Relaxed structures: Au(111) on LaAlO3(11−20) (rhombohedral perovskite structure)

The metal film is strained to fit the substrate, and the learned potential PET-MAD placed it. DFT then relaxed the substrate's upper half and the film's two nearest planes, with the rest of the film rigid.

The substrate's slab alone (16 Al, 16 La and 48 O atoms), relaxed in r2SCAN+rVV10:
80
Lattice="-7.5637 0 0 0.0272 -10.6871 0 0 0 30.6212" pbc="T T F"
O -3.779 -9.016 5.5
O -7.526 -7.019 5.5
O -3.793 -3.673 5.5
O -7.539 -1.675 5.5
La -1.871 -8.017 6.418
O -1.878 -5.346 6.412
La -1.884 -2.674 6.418
O -1.891 -0.002 6.412
La -5.652 -8.018 6.457
O -5.66 -5.345 6.539
La -5.666 -2.674 6.457
O -5.673 -0.001 6.539
Al -3.737 -10.471 6.594
Al -0.005 -5.563 6.594
Al -3.751 -5.128 6.594
Al -0.018 -0.22 6.594
O -0.029 -9.258 7.616
O -3.713 -6.776 7.615
O -0.043 -3.914 7.616
O -3.727 -1.433 7.615
O -3.692 -9.49 8.091
O -0.05 -6.543 8.091
O -3.705 -4.147 8.091
O -0.064 -1.2 8.091
O -5.653 -8.016 9.063
O -5.666 -2.672 9.063
Al -7.531 -8.022 9.187
Al -3.774 -8.01 9.187
La -5.66 -5.345 9.209
La -1.877 -5.345 9.22
Al -7.544 -2.679 9.187
Al -3.788 -2.667 9.187
La -5.673 -0.001 9.209
La -1.891 -0.001 9.22
O -1.871 -8.016 9.293
O -1.885 -2.672 9.293
O -7.434 -9.426 10.464
O -3.871 -6.605 10.464
O -7.448 -4.082 10.464
O -3.884 -1.261 10.464
O -3.864 -9.277 10.614
O -7.441 -6.754 10.614
O -3.878 -3.933 10.614
O -7.455 -1.411 10.614
O -1.878 -5.344 11.786
O -1.891 -0.001 11.786
Al -3.768 -10.682 11.891
La -5.653 -8.017 11.869
La -1.871 -8.017 11.858
Al -7.537 -5.35 11.891
Al -3.781 -5.338 11.891
La -5.666 -2.673 11.869
La -1.885 -2.673 11.858
Al -7.551 -0.007 11.891
O -5.659 -5.344 12.015
O -5.673 0 12.015
O -0.044 -9.214 12.986
O -3.699 -6.819 12.986
O -0.057 -3.871 12.986
O -3.712 -1.475 12.986
O -3.706 -9.448 13.462
O -0.035 -6.585 13.463
O -3.72 -4.104 13.462
O -0.049 -1.242 13.463
Al 0.002 -8.235 14.483
O -5.653 -8.018 14.538
Al -3.744 -7.799 14.483
Al -0.012 -2.891 14.483
O -5.666 -2.674 14.538
Al -3.758 -2.455 14.483
La -5.66 -5.345 14.621
La -5.673 -0.001 14.621
O -1.871 -8.016 14.664
La -1.878 -5.346 14.659
O -1.885 -2.672 14.664
La -1.891 -0.002 14.659
O -7.52 -9.69 15.577
O -3.786 -6.345 15.577
O -7.534 -4.346 15.577
O -3.8 -1.001 15.577

The strained film alone (44 Au atoms), relaxed in r2SCAN+rVV10:
44
Lattice="-7.5637 0 0 0.0272 -10.6871 0 0 0 30.6212" pbc="T T F"
Au -1.513 -10.267 17.888
Au -6.329 -9.295 17.888
Au -3.581 -8.324 17.888
Au -0.833 -7.352 17.888
Au -5.649 -6.381 17.888
Au -2.901 -5.409 17.888
Au -0.153 -4.438 17.888
Au -4.968 -3.466 17.888
Au -2.22 -2.495 17.888
Au -7.036 -1.523 17.888
Au -4.288 -0.551 17.888
Au -3.164 -9.963 20.267
Au -0.416 -8.991 20.267
Au -5.232 -8.02 20.267
Au -2.484 -7.048 20.267
Au -7.3 -6.077 20.267
Au -4.552 -5.105 20.267
Au -1.804 -4.133 20.267
Au -6.62 -3.162 20.267
Au -3.872 -2.19 20.267
Au -1.124 -1.219 20.267
Au -5.939 -0.247 20.267
Au 0.009 -10.621 22.593
Au -4.807 -9.65 22.593
Au -2.059 -8.678 22.593
Au -6.875 -7.707 22.593
Au -4.127 -6.735 22.593
Au -1.379 -5.763 22.593
Au -6.194 -4.792 22.593
Au -3.446 -3.82 22.593
Au -0.698 -2.849 22.593
Au -5.514 -1.877 22.593
Au -2.766 -0.906 22.593
Au -1.596 -10.297 24.96
Au -6.412 -9.326 24.96
Au -3.664 -8.354 24.96
Au -0.916 -7.383 24.96
Au -5.732 -6.411 24.96
Au -2.984 -5.44 24.96
Au -0.236 -4.468 24.96
Au -5.052 -3.497 24.96
Au -2.304 -2.525 24.96
Au -7.119 -1.553 24.96
Au -4.371 -0.582 24.96
